Relaxed structures from a DFT study of these cases:
- an O vacancy with added F near the interface of amorphous SiO2 on amorphous InGaZnO4
- an O vacancy near the interface of amorphous SiO2 on amorphous InGaZnO4

They can include metastable forms and reference structures, such as a clean host or a free molecule. Learned potentials proposed many of the starting structures, and made any amorphous part.

A periodic cell (FGa20In20O149Si35Zn20, charge +3), relaxed in r2SCAN:
245
Lattice="11 0 0 0 11 0 0 0 26.3236" pbc="T T T"
Si 9.309 10.12 0.12
O 7.621 9.983 0.179
O 4.724 10.282 0.154
O 6.727 1.913 0.427
O 1.551 7.477 0.51
O 9.724 0.574 0.591
O 4.658 3.768 0.591
Zn 0.449 5.796 0.574
Ga 6.284 0.176 0.729
Zn 8.825 2.196 0.655
O 2.179 2.521 0.74
O 2.053 10.411 0.823
In 5.41 5.815 0.9
O 9.535 6.033 0.996
O 6.602 7.52 1.184
O 10.002 9.048 1.162
Ga 0.933 8.755 1.838
In 8.603 7.594 1.872
Zn 3.036 3.892 1.961
In 1.916 1.025 2.188
O 1.081 4.755 2.2
O 9.059 3.259 2.251
O 6.087 10.833 2.513
Zn 4.662 9.394 2.63
O 4.335 5.431 2.684
O 2.775 8.462 2.794
Ga 10.719 3.65 2.893
O 0.012 7.523 3.082
O 6.032 2.872 3.209
O 0.757 10.242 3.158
O 0.459 2.033 3.324
O 3.523 10.947 3.319
Zn 7.881 2.531 3.547
O 3.152 2.563 3.459
Zn 3.719 7.013 3.73
O 8.183 8.574 3.675
Ga 5.582 4.551 3.786
Zn 0.869 5.956 3.847
Zn 7.436 10.32 3.844
In 5.026 1.237 3.995
O 7.046 5.665 3.954
Ga 2.301 9.797 4.097
O 8.593 0.871 4.336
O 5.17 8.268 4.273
O 10.417 4.559 4.546
In 10.678 0.576 4.575
In 9.992 8.214 4.766
O 2.45 6.193 4.944
Zn 6.864 7.447 4.89
Ga 2.565 2.24 5.184
O 6.193 10.919 5.288
O 1.701 0.63 5.437
In 8.439 4.965 5.388
O 4.806 4.606 5.461
O 7.351 3.155 5.623
O 2.644 9.067 5.71
O 10.423 9.922 5.792
O 4.257 1.888 5.936
O 8.624 6.995 5.873
Zn 5.028 9.336 5.975
O 0.207 7.072 6.113
In 7.766 1.159 6.348
F 10.288 2 6.282
O 1.934 3.611 6.315
Ga 3.209 5.04 6.283
Zn 0.009 3.905 6.409
Ga 1.921 7.563 6.5
Ga 5.666 3.545 6.752
O 6.235 7.964 6.946
O 9.489 4.82 7.303
In 2.001 10.545 7.255
O 3.05 6.445 7.445
Ga 9.996 6.707 7.5
O 6.132 1.865 7.636
O 4.26 10.165 7.574
O 8.084 10.581 7.648
Ga 4.513 0.983 7.683
O 6.631 4.932 7.677
Zn 9.986 9.912 7.679
O 4.061 3.961 7.928
Ga 7.498 8.845 7.952
O 1.579 8.688 8.189
O 2.764 1.294 8.279
Zn 5.632 6.599 8.33
O 9.218 8.187 8.315
O 8.551 2.224 8.367
O 0.297 0.07 8.467
Ga 2.455 3.093 8.463
Zn 10.385 1.732 8.607
Ga 7.994 4.024 8.595
O 0.592 3.32 8.734
O 0.367 6.224 8.762
Ga 6.885 1.411 9.386
In 2.289 7.01 9.395
O 4.378 7.624 9.483
Ga 10.782 4.753 9.641
O 5.088 0.692 9.698
O 6.843 9.019 9.678
In 4.773 9.602 9.767
O 6.703 3.239 9.93
Zn 4.928 4.142 9.863
O 8.946 4.919 9.926
Zn 0.933 9.649 9.961
O 3.197 3.079 10.264
O 6.2 5.966 10.451
O 3.403 5.618 10.592
O 2.841 10.12 10.722
O 10.328 10.311 10.84
O 7.737 0.663 10.853
In 3.144 1.135 10.905
In 8.396 9.534 10.953
O 1.366 8.027 11.094
Ga 7.89 5.83 11.211
O 0.512 4.979 11.323
Ga 4.741 6.728 11.329
O 9.795 2.489 11.361
Zn 2.358 4.288 11.522
O 8.893 7.311 11.669
Ga 10.591 0.865 11.832
In 7.759 2.635 11.813
O 1.276 1.604 11.918
O 4.753 8.5 12.036
O 5.721 2.517 12.372
In 0.163 6.907 12.375
Zn 10.554 3.838 12.586
O 7.639 4.618 12.585
In 2.686 8.957 12.727
O 7.584 9.463 12.902
O 3.596 1.079 13.005
O 4.55 5.704 13.068
O 9.887 0.04 13.386
O 2.422 4.172 13.45
O 2.183 6.875 13.387
Si 5.082 1.506 13.512
Ga 5.727 9.168 13.544
O 5.928 0.121 13.634
O 10.24 5.491 13.634
Zn 8.495 7.855 13.599
O 10.384 8.389 13.676
O 1.331 10.188 13.731
Zn 7.897 0.187 13.783
In 1.901 2.038 13.943
In 5.954 4.237 13.865
Si 3.098 5.62 13.901
O 8.197 2.084 13.992
O 10.829 2.663 14.085
Si 10.807 9.883 14.143
O 6.597 7.686 14.363
O 4.056 9.222 14.505
O 5.043 2.543 14.736
Si 9.451 2.541 14.959
Si 9.757 5.446 15.185
O 8.63 6.64 15.365
O 9.075 4.02 15.502
O 6.361 5.25 15.537
O 3.418 5.639 15.48
Si 6.974 6.699 15.622
O 10.331 10.02 15.694
O 2.157 2.031 15.918
O 0.014 5.69 16.139
Si 4.033 9.695 16.085
O 9.726 1.542 16.185
O 5.36 10.602 16.251
O 7.871 10.787 16.424
O 2.718 10.529 16.489
Si 9.479 0.009 16.65
O 4.402 3.741 17.047
Si 3.57 5.109 17.016
O 6.619 7.392 17.023
Si 2.455 1.016 17.123
O 4.203 8.462 17.094
Si 6.489 0.187 17.234
O 6.286 1.786 17.377
O 2.07 4.923 17.61
Si 0.562 5.512 17.646
Si 5.237 7.498 17.883
O 3.76 1.434 17.999
Si 4.952 2.536 17.951
O 4.429 6.109 17.964
O 1.2 0.999 18.131
O 9.89 10.779 18.178
O 0.573 7 18.282
O 10.568 4.553 18.494
O 6.453 10.525 18.706
Si 10.891 0.741 19.032
O 10.037 2.088 19.296
O 5.732 8.075 19.316
O 5.343 3.102 19.418
O 2.6 8.087 19.621
Si 1.14 7.387 19.734
Si 10.325 3.596 19.779
Si 5.854 9.604 19.894
O 4.326 9.965 20.309
O 0.331 0.058 20.412
O 3.118 4.056 20.405
O 0.154 8.426 20.485
O 1.294 6.035 20.597
O 0.652 3.511 20.686
Si 4.694 3.879 20.666
O 9.114 4.151 20.729
O 5.277 5.382 20.869
Si 3.326 8.828 20.874
Si 1.766 4.581 21.092
O 6.706 9.773 21.25
Si 0.611 9.752 21.31
O 2.173 9.585 21.718
O 4.067 7.681 21.766
O 4.935 3.041 22.027
Si 5.029 6.421 22.083
Si 8.815 3.985 22.308
O 6.496 6.973 22.449
O 7.517 3.072 22.559
O 1.938 4.689 22.691
O 10.801 9.89 22.68
O 6.045 0.853 22.838
Si 6.72 10.386 22.769
O 8.917 8.069 22.903
Si 6.083 2.449 22.989
O 10.141 3.41 23.035
O 8.555 5.424 23.1
O 8.296 10.629 23.105
O 4.388 5.574 23.343
Si 7.864 6.911 23.257
Si 9.432 9.534 23.409
Si 2.939 5.049 23.888
O 6.043 9.41 23.851
O 5.754 2.873 24.529
Si 10.582 3.416 24.593
O 2.354 6.327 24.723
O 0.753 2.337 24.843
O 2.988 3.693 24.801
O 7.575 6.962 24.871
O 9.736 9.556 24.995
O 2.833 9.081 25.086
O 3.004 0.912 25.171
O 10.904 4.918 25.184
Si 2.267 2.369 25.438
O 9.162 3.155 25.382
In 8.71 5.275 25.602
In 6.163 8.467 25.628
Si 2.751 7.56 25.691
Si 3.136 10.458 25.92
Si 5.949 3.221 26.088
O 4.306 7.277 26.172
O 6.888 4.558 26.308

A periodic cell (FGa20In20O149Si35Zn20, net moment 1 μB), relaxed in r2SCAN:
245
Lattice="11 0 0 0 11 0 0 0 26.3236" pbc="T T T"
Si 9.319 10.095 0.121
O 4.759 10.311 0.063
O 7.628 9.984 0.172
O 6.734 1.91 0.404
O 9.758 0.561 0.501
O 1.547 7.483 0.496
Zn 8.844 2.172 0.64
O 4.65 3.757 0.568
Zn 0.457 5.782 0.582
Ga 6.292 0.175 0.727
O 2.17 2.532 0.717
O 2.105 10.451 0.799
In 5.406 5.813 0.92
O 9.554 6.026 0.997
O 6.637 7.492 1.163
O 9.997 9.031 1.175
In 8.629 7.562 1.925
Ga 0.908 8.708 1.885
Zn 3.009 3.899 1.972
In 1.916 1.024 2.179
O 9.042 3.254 2.222
O 1.07 4.748 2.202
O 6.077 10.815 2.497
O 4.309 5.417 2.676
Zn 4.653 9.379 2.681
O 2.716 8.452 2.806
Ga 10.695 3.636 2.884
O 10.96 7.488 3.097
O 0.743 10.238 3.128
O 6.017 2.867 3.179
O 0.442 2.017 3.299
O 3.521 10.931 3.313
O 3.137 2.546 3.436
Zn 7.872 2.525 3.534
Zn 3.68 7.004 3.735
O 8.167 8.563 3.699
Ga 5.571 4.541 3.782
O 7.035 5.657 3.932
Zn 0.826 5.929 3.896
Zn 7.419 10.307 3.856
In 5.024 1.231 3.991
Ga 2.273 9.818 4.114
O 8.581 0.855 4.32
O 5.136 8.246 4.263
O 10.398 4.533 4.543
In 10.659 0.558 4.559
In 9.968 8.199 4.808
O 2.434 6.168 4.944
Zn 6.835 7.424 4.901
Ga 2.55 2.23 5.169
O 6.169 10.907 5.281
O 1.705 0.602 5.388
In 8.419 4.953 5.389
O 4.788 4.595 5.453
O 7.322 3.138 5.606
O 2.628 9.046 5.707
O 10.513 9.896 5.799
O 4.245 1.886 5.913
O 8.612 6.976 5.899
Zn 5.011 9.315 5.977
O 0.203 7.029 6.118
In 7.758 1.153 6.349
F 10.271 1.972 6.255
O 1.908 3.595 6.289
Ga 3.19 5.021 6.287
Zn 10.983 3.863 6.43
Ga 1.904 7.555 6.525
Ga 5.646 3.531 6.748
O 6.204 7.937 6.938
In 1.95 10.527 7.24
O 9.469 4.793 7.304
O 3.034 6.423 7.452
Ga 9.985 6.676 7.508
O 6.104 1.839 7.629
O 4.231 10.148 7.571
O 8.108 10.519 7.556
Ga 4.477 0.967 7.662
O 6.619 4.919 7.659
Zn 9.992 9.882 7.682
O 4.032 3.935 7.917
Ga 7.492 8.81 7.916
O 2.727 1.282 8.21
O 1.568 8.662 8.191
O 8.521 2.207 8.348
Zn 5.638 6.591 8.35
O 9.209 8.158 8.327
O 0.279 0.063 8.469
Ga 2.424 3.062 8.465
Ga 7.979 4.011 8.587
Zn 10.338 1.698 8.671
O 0.561 3.294 8.718
O 0.361 6.195 8.769
Ga 6.811 1.426 9.4
In 2.288 6.976 9.411
O 4.359 7.613 9.496
O 6.82 9.032 9.632
O 5.026 0.7 9.69
Ga 10.779 4.723 9.653
In 4.748 9.598 9.737
O 6.667 3.259 9.911
Zn 4.883 4.122 9.862
O 8.944 4.883 9.928
Zn 0.937 9.638 9.982
O 3.155 3.041 10.255
O 6.243 6.017 10.444
O 3.455 5.567 10.594
O 2.841 10.111 10.743
O 7.7 0.663 10.811
In 8.373 9.578 10.896
O 10.325 10.304 10.854
In 3.16 1.12 10.972
O 1.383 7.995 11.102
Ga 7.912 5.813 11.218
O 9.79 2.463 11.346
O 0.533 4.961 11.32
Ga 4.764 6.719 11.327
Zn 2.367 4.263 11.538
O 8.949 7.271 11.659
Ga 10.599 0.855 11.846
In 7.75 2.615 11.797
O 1.284 1.589 11.959
O 4.757 8.483 12.045
O 5.718 2.476 12.334
In 0.147 6.889 12.36
Zn 10.556 3.808 12.573
O 7.633 4.597 12.581
In 2.696 8.923 12.728
O 7.58 9.456 12.826
O 3.607 1.091 13.058
O 4.573 5.699 13.083
O 9.926 0.032 13.416
O 2.191 6.852 13.398
Si 5.114 1.515 13.53
O 2.454 4.157 13.468
Zn 8.506 7.869 13.547
Ga 5.756 9.177 13.524
O 10.238 5.47 13.634
O 5.934 0.112 13.655
Zn 7.91 0.175 13.73
O 10.401 8.368 13.698
O 1.365 10.146 13.763
In 5.97 4.2 13.884
Si 3.121 5.611 13.903
In 1.91 2.03 13.984
O 8.221 2.076 13.984
O 10.85 2.663 14.104
Si 10.833 9.862 14.151
O 6.639 7.731 14.396
O 4.079 9.201 14.511
O 5.109 2.518 14.772
Si 9.466 2.527 14.952
Si 9.758 5.43 15.178
O 8.652 6.624 15.4
O 9.088 4.002 15.521
O 6.358 5.273 15.533
O 3.422 5.641 15.493
Si 6.999 6.707 15.619
O 10.361 10.001 15.712
O 2.105 2.015 15.964
O 0.035 5.666 16.124
Si 4.053 9.682 16.076
O 9.729 1.529 16.192
O 5.377 10.589 16.27
O 2.74 10.511 16.498
O 7.893 10.759 16.459
Si 9.5 10.995 16.647
Si 3.591 5.109 17.018
O 6.652 7.386 17.041
Si 2.468 0.998 17.13
O 4.393 3.731 17.062
O 4.222 8.452 17.097
Si 6.508 0.179 17.236
O 6.314 1.778 17.388
O 2.09 4.944 17.633
Si 0.575 5.506 17.627
Si 4.963 2.518 17.934
Si 5.262 7.49 17.873
O 3.787 1.408 18.002
O 4.454 6.102 17.973
O 1.261 0.932 18.205
O 9.917 10.761 18.181
O 0.558 6.998 18.268
O 10.586 4.546 18.487
O 6.465 10.527 18.719
Si 10.916 0.712 19.041
O 10.071 2.071 19.284
O 5.741 8.069 19.32
O 5.358 3.082 19.41
O 2.596 8.099 19.593
Si 1.145 7.383 19.709
Si 10.344 3.579 19.761
Si 5.867 9.598 19.892
O 4.338 9.957 20.316
O 3.131 4.03 20.41
O 0.28 0.039 20.455
O 0.159 8.405 20.484
O 1.325 6.03 20.564
O 0.665 3.511 20.68
Si 4.71 3.852 20.656
O 9.121 4.122 20.701
O 5.288 5.357 20.86
Si 3.33 8.819 20.854
Si 1.782 4.579 21.079
O 6.724 9.767 21.244
Si 0.608 9.727 21.323
O 4.057 7.654 21.734
O 2.179 9.575 21.701
O 4.952 3.01 22.016
Si 5.031 6.405 22.065
Si 8.823 3.97 22.285
O 6.494 6.966 22.421
O 7.531 3.045 22.531
O 1.94 4.715 22.675
O 10.83 9.825 22.713
Si 6.751 10.364 22.77
O 6.072 0.832 22.85
O 8.911 8.047 22.868
Si 6.1 2.43 22.988
O 10.152 3.414 23.015
O 8.548 5.414 23.035
O 8.332 10.612 23.088
Si 7.86 6.89 23.236
O 4.392 5.564 23.324
Si 9.44 9.492 23.418
O 6.087 9.37 23.835
Si 2.935 5.069 23.882
O 5.767 2.877 24.513
Si 10.576 3.431 24.584
O 2.368 6.362 24.694
O 0.753 2.349 24.813
O 2.98 3.711 24.781
O 7.58 6.932 24.843
O 9.716 9.473 25.001
O 3.01 0.937 25.121
O 2.84 9.098 25.069
O 10.916 4.926 25.167
Si 2.262 2.382 25.423
O 9.151 3.16 25.352
In 8.714 5.267 25.634
In 6.186 8.466 25.642
Si 2.754 7.582 25.692
Si 3.161 10.487 25.891
Si 5.95 3.219 26.083
O 4.306 7.286 26.175
O 6.878 4.56 26.294

A periodic cell (FGa20In20O149Si35Zn20, charge +1), relaxed in r2SCAN:
245
Lattice="11 0 0 0 11 0 0 0 26.3236" pbc="T T T"
Si 9.315 10.128 0.13
O 4.745 10.318 0.09
O 7.623 9.998 0.195
O 6.721 1.93 0.43
O 9.741 0.587 0.548
O 1.546 7.5 0.515
O 4.647 3.788 0.577
Zn 0.447 5.803 0.589
Ga 6.282 0.192 0.733
Zn 8.838 2.206 0.652
O 2.175 2.556 0.727
O 2.09 10.461 0.819
In 5.405 5.83 0.914
O 9.539 6.055 0.999
O 6.626 7.513 1.173
O 10 9.056 1.175
In 8.619 7.599 1.907
Ga 0.903 8.738 1.88
Zn 3.005 3.926 1.977
In 1.907 1.052 2.179
O 9.039 3.295 2.237
O 1.065 4.78 2.219
O 6.05 10.836 2.506
O 4.32 5.448 2.686
Zn 4.626 9.413 2.682
O 2.724 8.482 2.817
Ga 10.694 3.67 2.899
O 10.959 7.521 3.108
O 0.726 10.253 3.147
O 6.001 2.89 3.198
O 0.432 2.041 3.287
O 3.496 10.967 3.335
O 3.123 2.578 3.447
Zn 7.858 2.556 3.523
Zn 3.679 7.027 3.743
O 8.159 8.59 3.687
Ga 5.566 4.566 3.799
Zn 0.812 5.96 3.924
Zn 7.398 10.329 3.855
In 5.012 1.253 4.005
O 7.031 5.678 3.954
Ga 2.258 9.84 4.122
O 8.553 0.881 4.293
O 5.131 8.279 4.277
In 10.634 0.596 4.543
O 10.407 4.553 4.565
In 9.963 8.257 4.799
Zn 6.835 7.45 4.904
O 2.433 6.196 4.951
Ga 2.53 2.254 5.173
O 6.173 10.941 5.289
O 1.655 0.645 5.414
In 8.442 4.981 5.385
O 4.776 4.617 5.466
O 7.329 3.186 5.607
O 2.589 9.097 5.724
O 10.403 9.969 5.814
O 4.219 1.894 5.912
O 8.62 7.005 5.881
Zn 5.02 9.348 5.981
O 0.2 7.098 6.104
F 10.16 2.015 6.174
In 7.803 1.214 6.346
O 1.892 3.616 6.298
Ga 3.172 5.043 6.297
Zn 10.957 3.82 6.516
Ga 1.897 7.598 6.539
Ga 5.645 3.57 6.76
O 6.22 7.968 6.943
O 9.463 4.845 7.315
In 1.908 10.585 7.267
O 3.004 6.448 7.458
Ga 9.977 6.738 7.484
Ga 4.485 0.981 7.649
O 6.104 1.878 7.6
O 4.231 10.164 7.565
O 8.039 10.603 7.622
O 6.617 4.949 7.677
Zn 9.948 10.013 7.716
O 4.02 3.958 7.918
Ga 7.486 8.861 7.928
O 2.737 1.3 8.22
O 1.568 8.715 8.205
O 9.213 8.23 8.293
O 8.535 2.238 8.36
Zn 5.678 6.62 8.379
O 0.245 0.147 8.535
Ga 2.417 3.076 8.467
Ga 7.976 4.031 8.596
O 0.553 3.332 8.71
O 0.354 6.27 8.753
Zn 10.279 1.743 9.094
Ga 6.835 1.427 9.352
In 2.303 7.009 9.416
O 4.375 7.624 9.49
Ga 10.789 4.79 9.616
O 5.045 0.708 9.661
O 6.824 9.013 9.652
In 4.756 9.61 9.729
O 6.669 3.257 9.905
Zn 4.889 4.119 9.865
O 8.959 4.88 9.937
Zn 0.933 9.645 9.989
O 3.156 3.047 10.255
O 6.258 6.018 10.455
O 3.464 5.579 10.582
O 2.856 10.115 10.736
O 7.708 0.646 10.766
In 8.367 9.566 10.931
O 10.328 10.272 10.896
In 3.181 1.124 10.963
O 1.395 7.998 11.107
O 9.836 2.364 11.219
Ga 7.925 5.801 11.232
O 0.543 4.964 11.29
Ga 4.776 6.716 11.338
Zn 2.383 4.282 11.534
O 8.952 7.267 11.665
In 7.766 2.561 11.776
Ga 10.642 0.795 11.924
O 1.304 1.57 11.958
O 4.764 8.477 12.046
O 5.731 2.453 12.322
In 0.17 6.882 12.373
Zn 10.569 3.781 12.499
O 7.673 4.544 12.56
In 2.712 8.924 12.736
O 7.593 9.444 12.861
O 3.617 1.076 13.046
O 4.592 5.678 13.072
O 2.216 6.843 13.385
Si 5.124 1.497 13.522
O 2.465 4.153 13.459
Ga 5.76 9.156 13.535
O 9.92 10.995 13.461
O 10.263 5.438 13.609
Zn 8.515 7.848 13.563
O 5.939 0.093 13.653
O 10.416 8.336 13.723
Zn 7.903 0.137 13.842
O 1.362 10.131 13.757
O 8.238 2.054 13.94
In 5.996 4.172 13.871
Si 3.142 5.603 13.902
In 1.94 2.041 13.982
O 10.845 2.627 14.014
Si 10.844 9.826 14.185
O 6.628 7.695 14.387
O 4.081 9.193 14.511
O 5.113 2.503 14.76
Si 9.485 2.509 14.908
Si 9.777 5.412 15.154
O 8.655 6.596 15.364
O 9.115 3.977 15.486
O 6.376 5.236 15.523
O 3.438 5.636 15.488
Si 7.002 6.676 15.61
O 10.376 9.966 15.745
O 2.084 2.005 15.961
O 9.766 1.512 16.142
O 0.039 5.662 16.113
Si 4.058 9.677 16.08
O 5.382 10.587 16.261
O 7.896 10.787 16.406
O 2.743 10.505 16.493
Si 9.509 10.995 16.641
Si 3.593 5.106 17.02
O 6.663 7.358 17.031
Si 2.457 0.99 17.131
O 4.387 3.722 17.057
O 4.242 8.446 17.095
Si 6.513 0.181 17.226
O 6.306 1.776 17.393
O 2.09 4.949 17.624
Si 0.575 5.516 17.622
Si 4.953 2.515 17.941
Si 5.277 7.48 17.873
O 3.775 1.405 18
O 4.462 6.096 17.971
O 1.244 0.915 18.196
O 9.88 10.79 18.186
O 0.563 7.01 18.254
O 10.583 4.567 18.489
O 6.499 10.51 18.698
Si 10.899 0.728 19.044
O 10.069 2.097 19.278
O 5.763 8.064 19.314
O 5.344 3.083 19.415
O 2.599 8.108 19.579
Si 1.146 7.398 19.698
Si 10.34 3.602 19.765
Si 5.882 9.597 19.879
O 4.349 9.963 20.281
O 3.126 4.045 20.422
O 0.256 0.057 20.46
O 0.162 8.423 20.471
O 1.322 6.047 20.558
O 0.658 3.53 20.687
Si 4.705 3.864 20.662
O 9.12 4.145 20.713
Si 3.334 8.836 20.833
O 5.287 5.369 20.862
Si 1.775 4.599 21.084
O 6.72 9.778 21.243
Si 0.609 9.742 21.315
O 4.06 7.676 21.723
O 2.186 9.602 21.677
O 4.951 3.031 22.027
Si 5.028 6.424 22.06
Si 8.823 3.991 22.295
O 6.491 6.982 22.425
O 7.531 3.066 22.546
O 1.929 4.741 22.681
O 10.842 9.825 22.716
Si 6.754 10.383 22.764
O 6.074 0.85 22.852
O 8.911 8.064 22.893
Si 6.1 2.448 22.994
O 10.152 3.436 23.028
O 8.545 5.431 23.063
O 8.337 10.631 23.074
Si 7.853 6.91 23.245
O 4.384 5.591 23.326
Si 9.445 9.516 23.417
O 6.094 9.397 23.843
Si 2.932 5.085 23.883
O 5.768 2.887 24.526
Si 10.573 3.447 24.596
O 2.366 6.367 24.72
O 0.747 2.364 24.834
O 2.98 3.723 24.781
O 7.563 6.951 24.855
O 9.713 9.527 25.006
O 3.003 0.949 25.144
O 2.829 9.111 25.085
O 10.909 4.942 25.187
Si 2.26 2.401 25.429
O 9.145 3.178 25.362
In 8.71 5.287 25.625
In 6.18 8.485 25.641
Si 2.749 7.594 25.704
Si 3.149 10.498 25.906
Si 5.947 3.238 26.092
O 4.303 7.308 26.19
O 6.881 4.575 26.311

A periodic cell (FGa20In20O149Si35Zn20, charge +2, net moment 1 μB), relaxed in r2SCAN:
245
Lattice="11 0 0 0 11 0 0 0 26.3236" pbc="T T T"
Si 9.336 10.124 0.122
O 4.736 10.286 0.144
O 7.643 9.98 0.186
O 6.728 1.908 0.421
O 1.562 7.471 0.509
O 9.752 0.573 0.588
Zn 8.836 2.187 0.639
O 4.658 3.762 0.586
Zn 0.454 5.789 0.579
Ga 6.298 0.169 0.732
O 2.171 2.519 0.739
O 2.067 10.415 0.82
In 5.417 5.812 0.908
O 9.546 6.031 1.005
O 6.619 7.511 1.18
O 10.024 9.036 1.151
Ga 0.927 8.743 1.843
In 8.623 7.598 1.871
Zn 3.028 3.892 1.959
In 1.901 1.02 2.186
O 9.06 3.256 2.24
O 1.079 4.748 2.208
O 6.083 10.831 2.514
Zn 4.653 9.397 2.646
O 4.329 5.428 2.68
O 2.758 8.46 2.796
Ga 10.711 3.641 2.891
O 0.004 7.515 3.087
O 6.03 2.864 3.211
O 0.75 10.245 3.15
O 0.471 2.037 3.35
O 3.512 10.945 3.323
Zn 7.881 2.513 3.519
O 3.156 2.563 3.451
Zn 3.709 7.013 3.732
O 8.182 8.579 3.668
Ga 5.572 4.542 3.784
O 7.035 5.654 3.937
Zn 0.854 5.947 3.862
Zn 7.425 10.317 3.857
In 5.016 1.235 3.996
Ga 2.287 9.796 4.101
O 8.584 0.869 4.342
O 5.154 8.271 4.271
In 10.665 0.569 4.578
O 10.409 4.545 4.55
In 9.98 8.204 4.772
O 2.444 6.186 4.941
Zn 6.852 7.441 4.871
Ga 2.543 2.242 5.166
O 6.178 10.926 5.293
O 1.691 0.629 5.432
In 8.432 4.958 5.364
O 4.794 4.611 5.458
O 7.325 3.16 5.643
O 2.627 9.061 5.712
O 10.46 9.903 5.79
O 4.238 1.896 5.929
O 8.613 6.983 5.864
Zn 5.022 9.33 5.982
O 0.2 7.046 6.106
F 10.239 1.989 6.291
O 1.91 3.607 6.306
Ga 3.194 5.039 6.283
In 7.744 1.168 6.356
Zn 10.98 3.886 6.429
Ga 1.901 7.563 6.511
Ga 5.65 3.547 6.749
O 6.218 7.972 6.962
In 1.967 10.539 7.25
O 9.448 4.81 7.298
O 3.034 6.441 7.45
Ga 9.973 6.692 7.484
O 4.236 10.174 7.575
O 8.108 10.568 7.603
Ga 4.478 0.993 7.666
O 6.102 1.867 7.654
O 6.585 4.926 7.712
Zn 9.994 9.889 7.678
O 4.023 3.949 7.909
Ga 7.492 8.854 7.945
O 1.551 8.678 8.183
O 2.731 1.293 8.266
Zn 5.635 6.631 8.348
O 9.2 8.169 8.307
O 8.501 2.234 8.406
Ga 2.407 3.088 8.435
O 0.28 0.078 8.459
Zn 10.332 1.712 8.626
Ga 7.968 4.037 8.6
O 0.546 3.314 8.704
O 0.353 6.209 8.748
Ga 6.814 1.452 9.427
In 2.272 7.004 9.398
O 4.348 7.652 9.491
Ga 10.773 4.744 9.645
O 5.027 0.723 9.716
O 6.822 9.077 9.662
In 4.745 9.63 9.75
Zn 4.861 4.165 9.818
O 8.936 4.921 9.923
O 6.633 3.272 9.981
Zn 0.9 9.644 9.973
O 3.134 3.08 10.24
O 6.239 6.067 10.434
O 3.45 5.599 10.57
O 2.818 10.117 10.725
O 10.277 10.333 10.819
O 7.651 0.711 10.896
In 3.073 1.134 10.864
In 8.34 9.602 10.967
O 1.372 8.018 11.098
Ga 7.915 5.886 11.184
O 9.799 2.515 11.344
O 0.529 4.996 11.308
Ga 4.747 6.766 11.297
Zn 2.368 4.301 11.526
O 8.929 7.341 11.663
Ga 10.553 0.876 11.815
In 7.787 2.666 11.819
O 1.248 1.586 11.917
O 4.747 8.515 12.05
In 0.148 6.915 12.364
O 5.724 2.605 12.503
Zn 10.586 3.845 12.584
O 7.658 4.663 12.553
In 2.68 8.95 12.732
O 7.557 9.476 12.906
O 3.588 1.115 12.972
O 4.548 5.735 13.057
O 9.905 0.058 13.393
O 2.436 4.165 13.449
O 2.179 6.872 13.4
Si 5.057 1.472 13.508
O 10.239 5.504 13.634
Zn 8.516 7.884 13.589
Ga 5.737 9.151 13.561
O 5.905 0.131 13.688
O 10.413 8.407 13.684
Zn 7.901 0.191 13.814
In 6.018 4.393 13.835
O 1.359 10.214 13.751
In 1.846 1.984 13.933
Si 3.096 5.617 13.897
O 8.2 2.107 13.98
O 10.835 2.68 14.108
Si 10.827 9.904 14.141
O 6.614 7.688 14.404
O 4.058 9.209 14.519
O 5.087 2.621 14.679
Si 9.445 2.557 14.956
Si 9.776 5.457 15.187
O 8.668 6.657 15.404
O 9.077 4.037 15.505
O 3.452 5.621 15.473
O 6.397 5.261 15.577
Si 7.018 6.715 15.658
O 10.35 10.039 15.696
O 2.312 1.964 15.861
O 0.054 5.665 16.128
Si 4.034 9.648 16.105
O 9.696 1.553 16.186
O 5.354 10.57 16.279
O 7.873 10.767 16.428
Si 9.482 0.015 16.647
O 2.723 10.463 16.556
O 4.413 3.686 17.003
Si 3.606 5.077 17.001
Si 2.482 0.986 17.115
O 6.667 7.385 17.072
O 4.226 8.398 17.09
Si 6.493 0.155 17.246
O 6.279 1.756 17.372
O 2.107 4.902 17.604
Si 0.597 5.492 17.635
Si 5.264 7.459 17.899
O 3.763 1.405 18.036
Si 4.949 2.507 17.959
O 4.482 6.051 17.963
O 1.187 1.03 18.073
O 9.893 10.784 18.176
O 0.605 6.982 18.268
O 10.602 4.539 18.49
O 6.466 10.501 18.721
Si 10.913 0.744 19.01
O 10.051 2.081 19.303
O 5.729 8.052 19.339
O 5.35 3.112 19.405
O 2.618 8.067 19.623
Si 1.153 7.377 19.725
Si 10.347 3.587 19.777
Si 5.861 9.583 19.91
O 4.334 9.95 20.322
O 0.377 0.05 20.378
O 3.135 4.07 20.405
O 0.163 8.422 20.461
O 1.291 6.03 20.597
O 0.675 3.501 20.685
Si 4.71 3.881 20.664
O 9.135 4.15 20.72
O 5.303 5.378 20.877
Si 3.335 8.81 20.881
Si 1.778 4.581 21.094
Si 0.62 9.747 21.291
O 6.714 9.759 21.262
O 2.176 9.563 21.718
O 4.072 7.664 21.776
O 4.949 3.031 22.017
Si 5.044 6.412 22.094
Si 8.831 3.987 22.301
O 7.529 3.073 22.545
O 6.505 6.976 22.462
O 1.951 4.692 22.69
O 10.799 9.895 22.652
O 6.057 0.851 22.835
Si 6.73 10.381 22.779
O 8.925 8.073 22.902
Si 6.098 2.447 22.986
O 10.158 3.416 23.027
O 8.568 5.428 23.077
O 8.304 10.633 23.107
O 4.402 5.557 23.347
Si 7.88 6.909 23.261
Si 9.443 9.54 23.408
Si 2.947 5.047 23.893
O 6.052 9.411 23.862
O 5.765 2.876 24.522
Si 10.58 3.421 24.594
O 2.371 6.334 24.715
O 0.75 2.334 24.838
O 2.986 3.69 24.801
O 7.598 6.954 24.873
O 9.757 9.562 24.989
O 2.844 9.082 25.087
O 3.007 0.914 25.166
O 10.918 4.914 25.19
Si 2.261 2.366 25.438
O 9.148 3.155 25.355
In 8.722 5.264 25.624
In 6.183 8.464 25.636
Si 2.762 7.561 25.694
Si 3.148 10.461 25.92
Si 5.952 3.218 26.087
O 4.317 7.276 26.175
O 6.887 4.557 26.307
